Relaxed point defects in Mg3Sn3Ga6Al4P16 (P-43n)

Each is one defect in a periodic cell, named by the atoms that it adds and removes. Nearby atoms may have rearranged, and its site needn't be the most stable one. Unless it was free, the lattice is the bulk crystal's, which may come from another functional.

One interstitial P atom (Al8Ga12Mg6P33Sn6, charge +1), loosely relaxed in r2SCAN:
65
Lattice="11.2053 0 0 0 11.2053 0 0 0 11.2053" pbc="T T T"
Ga 10.275 2.84 0.014
P 1.174 3.203 0.712
P 1.425 7.106 1.337
P 7.118 1.312 1.396
P 4.087 9.78 1.415
P 9.85 9.813 1.373
P 1.803 1.268 1.495
P 4.353 4.262 1.544
P 9.326 4.295 1.456
P 6.902 7.14 1.607
Mg 0.097 5.396 2.613
Ga 0.056 0.007 2.684
Al 2.791 8.377 2.792
Al 8.484 8.388 2.823
Sn 5.621 11.146 2.84
Al 3.013 2.826 2.882
Al 8.26 2.767 2.862
Ga 5.643 5.645 2.945
P 9.892 1.447 3.985
P 9.791 6.896 4.136
P 1.402 9.805 4.058
P 1.603 4.185 4.217
P 4.194 7.014 4.232
P 7.061 9.653 4.231
P 4.322 1.517 4.288
P 6.991 4.21 4.275
Mg 8.502 0.021 5.537
Sn 0.05 2.813 5.6
Ga 2.887 5.593 5.613
Ga 8.399 5.611 5.573
Ga 5.659 8.315 5.587
Sn 0.023 8.358 5.585
Mg 2.829 11.192 5.574
Ga 5.621 2.886 5.659
P 7.026 1.513 6.928
P 4.266 9.664 6.934
P 4.202 4.199 7.015
P 9.725 4.225 6.988
P 1.536 6.937 7.021
P 7.075 7.005 6.967
P 1.421 1.372 7.134
P 9.875 9.832 7.107
Ga 5.637 5.61 8.248
Al 8.35 2.84 8.308
Al 2.854 8.392 8.335
Sn 5.686 11.157 8.341
Al 2.923 2.695 8.385
Al 8.494 8.394 8.365
Mg 0.049 5.501 8.511
Ga 0.067 11.193 8.468
P 6.954 4.239 9.615
P 4.342 7.066 9.588
P 9.643 1.326 9.673
P 4.193 1.313 9.798
P 9.851 7.115 9.83
P 1.449 9.777 9.769
P 7.179 9.76 9.771
P 1.671 4.012 9.93
Sn 8.147 5.814 11.136
Ga 2.868 11.098 11.114
Mg 5.662 2.79 11.2
Sn 3.026 5.729 11.194
Ga 0.042 8.478 11.195
Mg 5.611 8.476 11.191
Ga 8.433 11.131 11.202

One interstitial P atom (Al8Ga12Mg6P33Sn6, charge +3), loosely relaxed in r2SCAN:
65
Lattice="11.2053 0 0 0 11.2053 0 0 0 11.2053" pbc="T T T"
Ga 8.531 11.202 0.004
P 3.725 1.905 0.872
P 1.52 1.521 1.335
P 7.163 1.345 1.395
P 4.115 4.12 1.449
P 9.814 4.068 1.353
P 1.351 7.119 1.376
P 4.071 9.751 1.388
P 9.817 9.787 1.402
P 6.99 6.959 1.533
Sn 5.543 0.032 2.79
Al 8.445 2.779 2.768
Mg 11.137 5.627 2.78
Al 2.79 8.334 2.78
Al 8.373 8.403 2.827
Ga 11.191 11.067 2.827
Ga 5.736 5.6 2.967
Al 2.763 2.896 3.106
P 9.899 1.396 4.027
P 1.453 9.78 4.084
P 7.048 4.136 4.225
P 4.195 6.952 4.187
P 9.648 7.007 4.227
P 6.944 9.703 4.183
P 4.229 1.542 4.31
P 1.444 4.327 4.293
Mg 8.393 0.008 5.549
Sn 11.198 2.811 5.638
Ga 2.882 5.621 5.645
Ga 8.318 5.617 5.604
Ga 5.62 8.345 5.581
Sn 11.183 8.42 5.597
Mg 2.813 11.183 5.65
Ga 5.611 2.894 5.663
P 6.999 1.546 7.019
P 4.192 4.21 7.028
P 9.662 4.23 6.965
P 1.543 7.028 6.96
P 6.998 7.034 6.978
P 4.244 9.693 7.048
P 1.372 1.369 7.141
P 9.799 9.854 7.101
Ga 5.584 5.659 8.28
Mg 11.173 5.665 8.329
Al 8.437 2.825 8.384
Al 2.709 2.863 8.371
Al 2.825 8.371 8.386
Al 8.417 8.423 8.372
Ga 11.148 0.017 8.457
Sn 5.713 11.177 8.451
P 7.046 4.318 9.564
P 1.319 4.125 9.75
P 4.217 6.976 9.675
P 1.295 9.71 9.709
P 9.808 1.418 9.807
P 9.804 7.147 9.798
P 3.904 1.387 9.879
P 7.19 9.798 9.866
Ga 11.193 2.793 11.136
Mg 5.933 2.888 11.118
Sn 2.714 5.629 11.131
Sn 8.423 5.625 11.182
Mg 5.627 8.363 11.192
Ga 11.164 8.437 11.198
Ga 2.611 10.872 11.16

One interstitial P atom (Al8Ga12Mg6P33Sn6, charge -1), loosely relaxed in r2SCAN:
65
Lattice="11.2053 0 0 0 11.2053 0 0 0 11.2053" pbc="T T T"
Sn 8.48 5.923 0.138
Mg 5.858 8.492 0.139
P 10.158 10.141 0.964
P 8.594 8.701 1.145
P 1.4 7.216 1.319
P 7.209 1.401 1.367
P 1.428 1.45 1.365
P 9.839 4.172 1.376
P 4.126 9.866 1.368
P 4.151 4.128 1.49
P 6.673 6.745 1.714
Ga 0.064 0.049 2.691
Sn 5.661 0.02 2.799
Al 2.782 2.8 2.807
Al 8.445 2.85 2.763
Mg 0.016 5.702 2.772
Al 2.826 8.439 2.753
Ga 5.412 5.37 2.984
Al 8.007 8.086 3.167
P 9.856 1.41 4.02
P 1.383 9.821 4.037
P 4.249 1.572 4.204
P 7.008 4.169 4.236
P 1.542 4.27 4.196
P 4.16 6.999 4.21
P 9.681 6.94 4.324
P 6.911 9.724 4.38
Mg 2.818 0.02 5.544
Mg 8.439 0.075 5.601
Sn 0.007 2.85 5.563
Ga 5.605 2.9 5.634
Ga 2.872 5.62 5.626
Ga 5.541 8.327 5.648
Sn 0.003 8.446 5.627
Ga 8.307 5.601 5.656
P 7.013 1.609 6.985
P 4.237 4.262 7.035
P 9.695 4.254 6.957
P 1.576 7.04 6.991
P 7.014 7.063 7.02
P 4.223 9.726 6.959
P 1.442 1.459 7.071
P 9.868 9.92 7.129
Mg 0.075 5.578 8.34
Sn 5.661 0.028 8.354
Ga 0.07 0.103 8.438
Al 2.855 2.829 8.404
Al 8.391 2.949 8.374
Ga 5.656 5.657 8.387
Al 2.916 8.425 8.369
Al 8.475 8.476 8.388
P 9.879 1.608 9.668
P 7.099 4.374 9.737
P 4.332 7.099 9.732
P 9.956 7.168 9.678
P 1.578 9.912 9.653
P 4.158 1.44 9.799
P 1.466 4.125 9.81
P 7.206 9.906 9.795
Ga 8.58 0.218 11.022
Ga 0.199 8.563 10.961
Ga 2.802 0.07 11.175
Ga 0.031 2.839 11.194
Mg 5.715 2.865 11.172
Sn 2.865 5.676 11.197

One interstitial P atom (Al8Ga12Mg6P33Sn6, charge -3), relaxed in r2SCAN:
65
Lattice="11.2053 0 0 0 11.2053 0 0 0 11.2053" pbc="T T T"
Mg 5.674 2.928 0.144
P 0.89 1.009 1.003
P 2.228 2.703 1.047
P 1.534 6.994 1.226
P 9.806 4.016 1.332
P 9.825 9.748 1.349
P 7.201 1.33 1.354
P 4.066 9.798 1.386
P 7.067 7.077 1.537
P 4.59 4.545 1.705
Mg 0.156 5.503 2.663
Al 2.819 8.296 2.72
Al 8.429 2.776 2.792
Al 8.499 8.394 2.784
Ga 11.104 11.135 2.778
Sn 5.633 11.197 2.777
Al 3.328 3.136 2.993
Ga 5.835 5.788 3.058
P 1.414 9.783 3.983
P 9.861 1.419 4.119
P 9.779 6.922 4.122
P 7.088 4.207 4.246
P 7.045 9.659 4.18
P 4.33 1.51 4.296
P 1.65 4.242 4.255
P 4.251 7.059 4.271
Sn 0.044 8.385 5.528
Mg 2.84 11.145 5.548
Mg 8.398 0.015 5.607
Ga 8.422 5.588 5.555
Ga 5.651 8.392 5.641
Sn 0.111 2.814 5.653
Ga 5.671 2.882 5.681
Ga 2.944 5.609 5.658
P 6.971 1.485 6.995
P 9.702 4.232 6.96
P 1.577 7.019 6.95
P 7.073 6.998 6.962
P 4.329 9.773 6.969
P 1.475 1.315 7.147
P 4.199 4.172 7.088
P 9.829 9.774 7.07
Al 8.365 2.806 8.289
Ga 5.612 5.665 8.313
Mg 11.072 5.806 8.275
Al 2.939 8.407 8.274
Al 8.375 8.443 8.405
Ga 0.002 11.155 8.42
Sn 5.359 0.263 8.622
Al 2.648 2.87 8.574
P 0.91 4.079 9.518
P 9.622 1.281 9.616
P 6.988 4.219 9.627
P 4.231 7.031 9.614
P 1.42 9.672 9.648
P 7.035 9.823 9.732
P 9.765 7.191 9.844
P 3.54 1.894 10.592
Ga 10.928 2.679 10.921
Sn 2.875 5.228 10.968
Ga 2.624 11.003 11.143
Ga 8.443 11.073 11.117
Sn 8.387 5.595 11.195
Ga 0.096 8.4 11.195
Mg 5.593 8.38 11.163

One interstitial P atom (Al8Ga12Mg6P33Sn6, charge +2, atomic moments summing to 0.6 μB), relaxed in r2SCAN:
65
Lattice="11.2053 0 0 0 11.2053 0 0 0 11.2053" pbc="T T T"
Sn 3.002 5.745 0.011
P 1.201 3.25 0.782
P 7.136 1.329 1.384
P 9.432 4.277 1.449
P 1.42 7.13 1.352
P 4.092 9.806 1.42
P 9.845 9.811 1.369
P 1.736 1.261 1.48
P 4.342 4.259 1.535
P 6.934 7.092 1.602
Mg 0.111 5.472 2.689
Ga 0.014 11.185 2.73
Al 2.803 8.387 2.801
Al 8.48 8.397 2.822
Sn 5.643 11.166 2.836
Al 3 2.845 2.893
Al 8.29 2.761 2.857
Ga 5.635 5.635 2.947
P 9.89 1.446 4.007
P 1.402 9.803 4.063
P 1.599 4.19 4.233
P 9.767 6.915 4.154
P 4.203 7.016 4.23
P 7.055 9.652 4.223
P 4.311 1.514 4.269
P 7.004 4.211 4.261
Mg 8.488 0.015 5.54
Sn 0.05 2.813 5.611
Ga 5.613 2.885 5.643
Ga 2.9 5.594 5.615
Ga 8.393 5.614 5.586
Ga 5.659 8.317 5.589
Sn 0.024 8.358 5.59
Mg 2.835 11.187 5.575
P 7.008 1.507 6.917
P 4.264 9.66 6.938
P 4.206 4.199 7.024
P 9.721 4.223 6.991
P 1.541 6.934 7.011
P 7.071 7.008 6.971
P 1.42 1.364 7.129
P 9.87 9.828 7.097
Al 8.341 2.829 8.289
Ga 5.647 5.608 8.254
Al 2.855 8.386 8.332
Sn 5.676 11.156 8.343
Al 2.907 2.686 8.382
Al 8.485 8.401 8.362
Ga 0.077 11.166 8.446
Mg 0.044 5.524 8.49
P 9.642 1.293 9.639
P 6.97 4.228 9.618
P 4.325 7.041 9.59
P 4.187 1.326 9.798
P 9.864 7.135 9.816
P 1.451 9.768 9.764
P 7.169 9.759 9.776
P 1.62 3.987 9.961
Ga 10.294 2.818 11.138
Sn 8.199 5.8 11.105
Ga 2.86 11.108 11.09
Mg 5.659 2.793 11.198
Ga 0.043 8.486 11.195
Mg 5.607 8.455 11.186
Ga 8.43 11.127 11.2

One interstitial P atom (Al8Ga12Mg6P33Sn6, charge -2, atomic moments summing to 0.4 μB), relaxed in r2SCAN:
65
Lattice="11.2053 0 0 0 11.2053 0 0 0 11.2053" pbc="T T T"
Mg 5.713 2.875 0.092
P 0.885 1.011 0.985
P 2.267 2.653 1.065
P 9.811 4.029 1.322
P 1.458 7.063 1.316
P 9.812 9.758 1.348
P 7.206 1.328 1.367
P 4.067 9.797 1.375
P 7.062 7.089 1.507
P 4.585 4.491 1.638
Mg 0.11 5.504 2.715
Al 8.43 2.79 2.786
Al 2.817 8.347 2.76
Al 8.485 8.393 2.782
Sn 5.633 11.191 2.776
Ga 11.095 11.151 2.77
Al 3.328 3.107 3.009
Ga 5.806 5.803 2.996
P 1.408 9.821 4.004
P 9.857 1.427 4.108
P 9.755 6.934 4.148
P 1.658 4.236 4.247
P 7.067 4.223 4.218
P 7.036 9.65 4.18
P 4.344 1.5 4.306
P 4.245 7.051 4.257
Sn 0.039 8.398 5.533
Mg 8.403 0.005 5.589
Sn 0.113 2.809 5.633
Ga 8.398 5.595 5.572
Ga 5.646 8.38 5.64
Mg 2.853 11.147 5.582
Ga 5.685 2.884 5.667
Ga 2.945 5.603 5.652
P 9.707 4.219 6.945
P 1.571 7.008 6.929
P 6.977 1.477 6.97
P 7.054 6.995 6.978
P 4.321 9.736 6.996
P 4.208 4.156 7.071
P 9.825 9.78 7.071
P 1.465 1.325 7.152
Al 8.366 2.792 8.263
Ga 5.61 5.626 8.317
Mg 11.096 5.769 8.271
Al 2.921 8.365 8.287
Al 8.377 8.444 8.403
Ga 0.001 11.152 8.417
Al 2.687 2.837 8.548
Sn 5.37 0.264 8.597
P 9.646 1.309 9.607
P 1.061 4.141 9.591
P 7.012 4.208 9.613
P 4.204 6.959 9.646
P 1.42 9.663 9.642
P 7.051 9.846 9.726
P 9.778 7.178 9.826
P 3.559 1.861 10.576
Ga 10.954 2.707 10.916
Sn 2.796 5.36 11.135
Mg 5.593 8.392 11.132
Ga 2.614 10.992 11.142
Ga 8.451 11.102 11.117
Sn 8.39 5.602 11.185
Ga 0.063 8.425 11.184

One interstitial Ga atom (Al8Ga13Mg6P32Sn6, charge +3), relaxed in r2SCAN:
65
Lattice="11.2053 0 0 0 11.2053 0 0 0 11.2053" pbc="T T T"
Ga 8.484 0.003 0.001
Ga 11.048 2.714 0.029
Sn 2.782 5.835 0.017
Ga 2.896 2.736 0.077
P 7.135 1.349 1.397
P 1.396 1.426 1.412
P 9.778 4.1 1.394
P 1.308 7.197 1.432
P 4.075 9.814 1.39
P 9.777 9.8 1.401
P 4.143 4.234 1.495
P 6.976 6.992 1.519
Al 8.403 2.779 2.781
Mg 11.169 5.608 2.819
Al 2.788 8.421 2.8
Al 8.384 8.388 2.818
Ga 11.134 11.094 2.819
Sn 5.59 11.203 2.817
Al 2.779 2.844 2.965
Ga 5.715 5.657 2.959
P 9.841 1.398 4.048
P 1.4 9.811 4.101
P 4.234 1.547 4.236
P 7.035 4.179 4.21
P 4.18 6.986 4.182
P 9.657 6.996 4.238
P 6.971 9.666 4.209
P 1.485 4.258 4.262
Mg 2.813 0.014 5.604
Sn 11.177 2.812 5.617
Ga 5.607 2.895 5.6
Ga 2.878 5.607 5.609
Ga 8.329 5.614 5.621
Ga 5.61 8.318 5.587
Sn 11.195 8.4 5.621
Mg 8.419 11.185 5.57
P 7.009 1.552 6.957
P 4.213 4.212 6.989
P 9.68 4.236 7.002
P 1.555 6.991 6.982
P 7.003 7.017 6.999
P 4.234 9.688 6.98
P 1.343 1.366 7.114
P 9.817 9.829 7.137
Al 2.809 2.76 8.265
Ga 5.612 5.608 8.3
Sn 5.748 11.135 8.334
Al 8.404 2.823 8.38
Mg 0.015 5.62 8.374
Al 2.819 8.41 8.371
Al 8.445 8.383 8.395
Ga 11.183 11.201 8.48
P 6.994 4.24 9.633
P 4.247 7.019 9.631
P 4.041 1.315 9.761
P 9.775 1.397 9.783
P 9.844 7.109 9.827
P 1.359 9.763 9.767
P 7.185 9.793 9.831
P 1.477 4.017 9.898
Mg 5.751 2.789 11.169
Sn 8.383 5.617 11.187
Mg 5.612 8.418 11.192
Ga 11.163 8.497 11.204
Ga 2.681 11.048 11.189

One interstitial Ga atom (Al8Ga13Mg6P32Sn6, charge +1), loosely relaxed in r2SCAN:
65
Lattice="11.2053 0 0 0 11.2053 0 0 0 11.2053" pbc="T T T"
Mg 5.644 8.426 0.016
P 9.819 4.038 1.345
P 1.41 1.352 1.403
P 7.155 1.351 1.383
Ga 1.242 4.208 1.424
P 1.398 7.078 1.351
P 4.058 9.809 1.381
P 9.8 9.781 1.39
P 4.275 4.232 1.514
P 7.003 6.975 1.536
Ga 11.199 11.163 2.725
Al 8.429 2.749 2.802
Al 2.89 2.77 2.84
Al 2.799 8.373 2.784
Al 8.38 8.415 2.795
Sn 5.595 11.192 2.796
Ga 5.641 5.599 2.891
Mg 11.068 5.736 2.983
P 9.851 1.364 4.072
P 1.387 9.783 4.05
P 4.25 1.519 4.244
P 1.541 4.201 4.24
P 7.033 4.179 4.193
P 4.212 6.989 4.192
P 6.972 9.669 4.199
P 9.588 7.078 4.311
Sn 0.001 2.783 5.629
Ga 5.619 2.88 5.607
Ga 2.907 5.6 5.609
Ga 8.309 5.583 5.618
Ga 5.61 8.317 5.587
Sn 0.011 8.425 5.631
Mg 2.794 11.191 5.575
Mg 8.408 11.185 5.58
P 4.241 9.689 6.943
P 6.985 1.517 6.96
P 4.207 4.187 7.012
P 9.677 4.226 6.986
P 1.545 6.978 6.975
P 7.021 7.009 6.988
P 1.382 1.354 7.146
P 9.825 9.827 7.139
Al 8.373 2.808 8.349
Ga 5.647 5.591 8.273
Al 2.831 8.419 8.335
Al 2.815 2.753 8.408
Mg 0.027 5.584 8.403
Al 8.431 8.397 8.4
Sn 5.615 11.194 8.39
Ga 0.009 11.163 8.477
P 6.99 4.216 9.65
P 4.334 7.077 9.566
P 9.731 1.338 9.719
P 4.088 1.358 9.824
P 1.429 4.061 9.835
P 9.84 7.123 9.811
P 1.419 9.771 9.785
P 7.146 9.802 9.798
Ga 11.126 2.558 11.082
Sn 2.984 5.707 11.079
Mg 5.64 2.773 11.191
Sn 8.396 5.613 11.176
Ga 0.006 8.47 11.197
Ga 2.733 11.176 11.177
Ga 8.469 11.163 11.192

One interstitial Ga atom (Al8Ga13Mg6P32Sn6, charge +2, atomic moments summing to 0.6 μB), relaxed in r2SCAN:
65
Lattice="11.2053 0 0 0 11.2053 0 0 0 11.2053" pbc="T T T"
Ga 11.067 2.706 0.017
Sn 2.802 5.807 0.013
Ga 11.171 8.496 -0.001
Ga 8.475 11.198 0.002
Ga 2.87 2.76 0.076
P 7.141 1.35 1.404
P 1.386 1.387 1.426
P 9.784 4.092 1.39
P 1.325 7.189 1.426
P 4.08 9.804 1.402
P 9.77 9.79 1.402
P 4.202 4.24 1.513
P 6.978 6.998 1.536
Al 8.405 2.784 2.793
Mg 11.184 5.599 2.814
Al 2.784 8.422 2.813
Al 8.39 8.385 2.819
Ga 11.135 11.126 2.779
Sn 5.595 11.199 2.825
Al 2.8 2.828 2.928
Ga 5.669 5.654 2.932
P 9.83 1.4 4.063
P 1.374 9.816 4.087
P 4.234 1.541 4.245
P 1.51 4.244 4.25
P 7.022 4.197 4.2
P 4.178 7.002 4.198
P 9.666 6.988 4.235
P 6.98 9.662 4.219
Mg 2.798 0.004 5.594
Sn 11.187 2.811 5.612
Ga 5.612 2.899 5.597
Ga 2.883 5.608 5.608
Ga 8.323 5.61 5.612
Ga 5.607 8.314 5.591
Sn 11.197 8.401 5.619
Mg 8.418 11.193 5.58
P 7.003 1.552 6.959
P 4.215 4.211 6.993
P 9.673 4.232 6.993
P 1.548 6.986 6.984
P 7.008 7.017 7.001
P 4.221 9.674 6.961
P 1.351 1.367 7.121
P 9.819 9.828 7.14
Al 2.812 2.766 8.29
Ga 5.615 5.609 8.306
Sn 5.7 11.146 8.329
Al 8.399 2.819 8.379
Mg 11.203 5.622 8.372
Al 2.818 8.405 8.369
Al 8.437 8.394 8.404
Ga 11.187 11.2 8.486
P 6.999 4.24 9.642
P 4.257 7.03 9.635
P 4.072 1.321 9.771
P 9.768 1.391 9.784
P 9.836 7.12 9.83
P 1.374 9.767 9.774
P 7.165 9.805 9.82
P 1.439 4.05 9.851
Mg 5.74 2.782 11.173
Sn 8.383 5.624 11.198
Mg 5.623 8.419 11.203
Ga 2.698 11.063 11.201

One interstitial Al atom (Al9Ga12Mg6P32Sn6, charge +3), relaxed in r2SCAN:
65
Lattice="11.2053 0 0 0 11.2053 0 0 0 11.2053" pbc="T T T"
Ga 8.47 0.01 0.011
Ga 11.032 2.727 0.042
Sn 2.769 5.832 0.018
Mg 5.602 8.427 0.001
Ga 11.154 8.512 0.005
Ga 2.681 11.066 0.003
Al 2.825 2.753 0.079
P 1.391 1.433 1.426
P 7.133 1.359 1.413
P 9.773 4.115 1.409
P 1.302 7.203 1.436
P 4.066 9.824 1.405
P 9.762 9.806 1.411
P 4.126 4.205 1.473
P 6.955 6.995 1.536
Sn 5.582 0.011 2.829
Al 8.395 2.791 2.795
Mg 11.165 5.622 2.834
Al 2.773 8.432 2.812
Al 8.364 8.396 2.832
Ga 11.11 11.116 2.827
Al 2.775 2.845 2.977
Ga 5.673 5.654 2.962
P 9.823 1.413 4.072
P 1.38 9.827 4.105
P 7.014 4.188 4.213
P 4.163 7.001 4.195
P 9.646 7.008 4.246
P 6.958 9.68 4.224
P 4.225 1.553 4.254
P 1.483 4.267 4.269
Mg 2.796 0.021 5.615
Sn 11.174 2.823 5.628
Ga 5.596 2.907 5.614
Ga 2.868 5.62 5.623
Ga 8.311 5.625 5.619
Ga 5.602 8.323 5.598
Sn 11.176 8.418 5.631
Mg 8.401 11.201 5.59
P 6.988 1.563 6.978
P 4.202 4.224 7.007
P 9.658 4.242 7
P 1.536 7.004 6.99
P 6.993 7.024 7.013
P 4.218 9.692 6.987
P 1.34 1.38 7.134
P 9.805 9.847 7.152
Al 2.796 2.782 8.29
Ga 5.605 5.617 8.317
Sn 5.71 11.153 8.349
Al 8.392 2.833 8.391
Mg 11.193 5.63 8.378
Al 2.805 8.418 8.382
Al 8.428 8.403 8.406
Ga 11.178 0.006 8.494
P 6.993 4.254 9.647
P 4.235 7.029 9.643
P 4.036 1.362 9.807
P 9.766 1.406 9.795
P 9.827 7.128 9.838
P 1.36 9.782 9.785
P 7.161 9.813 9.84
P 1.442 4.042 9.893
Mg 5.754 2.796 11.178
Sn 8.373 5.633 11.202

One interstitial Sn atom (Al8Ga12Mg6P32Sn7, charge +4), loosely relaxed in r2SCAN:
65
Lattice="11.2053 0 0 0 11.2053 0 0 0 11.2053" pbc="T T T"
Ga 10.992 2.718 0.038
Sn 2.768 5.896 0.01
Ga 8.484 11.203 0.003
Sn 2.94 2.707 0.073
P 7.142 1.327 1.415
P 9.762 4.116 1.404
P 1.285 7.211 1.443
P 4.083 9.798 1.404
P 9.763 9.788 1.401
P 1.349 1.412 1.463
P 6.981 7.005 1.518
P 4.147 4.302 1.558
Al 8.398 2.779 2.78
Mg 11.154 5.618 2.828
Al 2.783 8.414 2.806
Al 8.382 8.388 2.825
Sn 5.585 11.198 2.831
Ga 11.076 11.033 2.872
Al 2.769 2.866 3.045
Ga 5.774 5.707 3.01
P 9.841 1.409 4.045
P 1.401 9.806 4.107
P 7.048 4.176 4.215
P 4.177 6.988 4.188
P 9.652 7.002 4.249
P 6.968 9.665 4.212
P 4.242 1.548 4.252
P 1.46 4.285 4.288
Mg 2.813 0.013 5.603
Sn 11.168 2.813 5.625
Ga 5.615 2.902 5.6
Ga 2.88 5.611 5.615
Ga 8.33 5.614 5.625
Ga 5.616 8.313 5.587
Sn 11.197 8.398 5.624
Mg 8.431 11.177 5.556
P 7.039 1.565 6.936
P 4.22 4.217 6.981
P 9.678 4.238 7.001
P 1.57 7.006 6.977
P 7.005 7.018 6.998
P 4.238 9.686 6.969
P 1.324 1.349 7.102
P 9.814 9.823 7.131
Al 2.803 2.751 8.198
Ga 5.613 5.613 8.29
Mg 11.19 5.674 8.325
Sn 5.828 11.093 8.268
Al 8.413 2.829 8.379
Al 2.827 8.415 8.369
Al 8.45 8.376 8.391
Ga 11.166 11.196 8.476
P 7.004 4.258 9.616
P 4.259 7.028 9.622
P 4.06 1.235 9.667
P 9.764 1.389 9.78
P 9.839 7.11 9.83
P 1.335 9.744 9.752
P 7.2 9.782 9.832
P 1.436 4.049 9.85
Mg 5.853 2.79 11.166
Sn 8.38 5.626 11.186
Mg 5.616 8.422 11.189
Ga 11.147 8.495 11.203
Ga 2.671 10.961 11.187

One interstitial Sn atom (Al8Ga12Mg6P32Sn7, charge +2), loosely relaxed in r2SCAN:
65
Lattice="11.2053 0 0 0 11.2053 0 0 0 11.2053" pbc="T T T"
Mg 5.654 8.448 0.03
P 9.764 4.035 1.341
P 1.417 7.094 1.333
P 1.415 1.331 1.404
P 7.148 1.348 1.378
Sn 1.267 4.253 1.434
P 4.052 9.816 1.382
P 9.801 9.78 1.384
P 4.264 4.229 1.508
P 6.99 6.972 1.542
Ga 11.192 11.148 2.732
Al 8.405 2.731 2.822
Al 2.814 8.378 2.797
Al 8.372 8.422 2.781
Sn 5.611 11.173 2.793
Al 2.953 2.699 2.904
Ga 5.629 5.601 2.9
Mg 11.019 5.796 3.08
P 1.382 9.773 4.048
P 9.848 1.356 4.067
P 7.022 4.178 4.193
P 4.212 6.991 4.196
P 6.98 9.66 4.198
P 4.295 1.475 4.285
P 1.553 4.177 4.268
P 9.539 7.127 4.355
Sn 11.181 2.761 5.64
Ga 5.638 2.877 5.624
Ga 2.924 5.609 5.618
Ga 8.293 5.577 5.622
Ga 5.614 8.319 5.586
Sn 0.009 8.438 5.648
Mg 2.778 11.182 5.579
Mg 8.406 11.18 5.579
P 4.244 9.696 6.929
P 6.994 1.513 6.966
P 4.215 4.186 7.013
P 9.673 4.229 6.982
P 1.548 6.976 6.971
P 7.022 7.01 6.985
P 1.381 1.355 7.15
P 9.819 9.833 7.144
Al 8.372 2.809 8.346
Ga 5.668 5.581 8.261
Al 2.829 8.436 8.312
Al 2.829 2.744 8.399
Mg 0.02 5.59 8.391
Al 8.428 8.398 8.398
Sn 5.617 11.19 8.384
Ga 0.011 11.156 8.472
P 4.394 7.133 9.511
P 9.711 1.313 9.701
P 6.989 4.21 9.653
P 4.089 1.352 9.816
P 1.441 4.074 9.816
P 9.839 7.121 9.802
P 1.417 9.767 9.78
P 7.143 9.801 9.793
Sn 3.063 5.775 10.995
Ga 11.074 2.516 11.065
Mg 5.635 2.76 11.183
Sn 8.373 5.638 11.16
Ga 11.195 8.474 11.18
Ga 2.741 11.168 11.156
Ga 8.456 11.152 11.191

One interstitial Sn atom (Al8Ga12Mg6P32Sn7, charge +3, atomic moments summing to 0.6 μB), loosely relaxed in r2SCAN:
65
Lattice="11.2053 0 0 0 11.2053 0 0 0 11.2053" pbc="T T T"
Ga 11.019 2.707 0.021
Sn 2.796 5.872 0.017
Ga 11.156 8.494 0.001
Ga 8.475 11.195 0.002
Sn 2.914 2.727 0.076
P 7.147 1.334 1.418
P 9.772 4.1 1.397
P 1.304 7.205 1.441
P 4.084 9.793 1.411
P 9.755 9.78 1.4
P 1.322 1.348 1.479
P 6.984 7.014 1.532
P 4.233 4.315 1.572
Al 8.398 2.787 2.795
Mg 11.167 5.606 2.82
Al 2.78 8.421 2.823
Al 8.388 8.387 2.827
Ga 11.079 11.074 2.826
Sn 5.592 11.195 2.832
Al 2.796 2.848 3.005
Ga 5.725 5.703 2.978
P 9.822 1.408 4.063
P 1.372 9.813 4.097
P 7.033 4.199 4.21
P 4.179 7.006 4.203
P 9.661 6.993 4.244
P 6.975 9.661 4.221
P 4.244 1.539 4.26
P 1.486 4.265 4.269
Mg 2.799 0.003 5.596
Sn 11.174 2.812 5.616
Ga 5.619 2.905 5.598
Ga 2.884 5.614 5.609
Ga 8.328 5.613 5.62
Ga 5.609 8.312 5.591
Sn 11.198 8.399 5.623
Mg 8.426 11.183 5.571
P 7.029 1.563 6.942
P 4.221 4.219 6.982
P 9.672 4.234 6.994
P 1.561 6.998 6.979
P 7.007 7.019 7
P 4.226 9.672 6.954
P 1.333 1.354 7.107
P 9.814 9.82 7.137
Al 2.81 2.757 8.221
Ga 5.616 5.613 8.298
Mg 11.174 5.673 8.329
Sn 5.778 11.101 8.266
Al 8.408 2.825 8.379
Al 2.824 8.41 8.367
Al 8.443 8.382 8.401
Ga 11.173 11.195 8.479
P 7.007 4.254 9.627
P 4.266 7.038 9.626
P 4.097 1.24 9.673
P 9.759 1.384 9.779
P 1.406 4.085 9.803
P 9.832 7.117 9.838
P 1.351 9.749 9.759
P 7.181 9.793 9.82
Mg 5.828 2.78 11.164
Sn 8.379 5.628 11.199
Mg 5.624 8.425 11.198
Ga 2.679 10.986 11.201
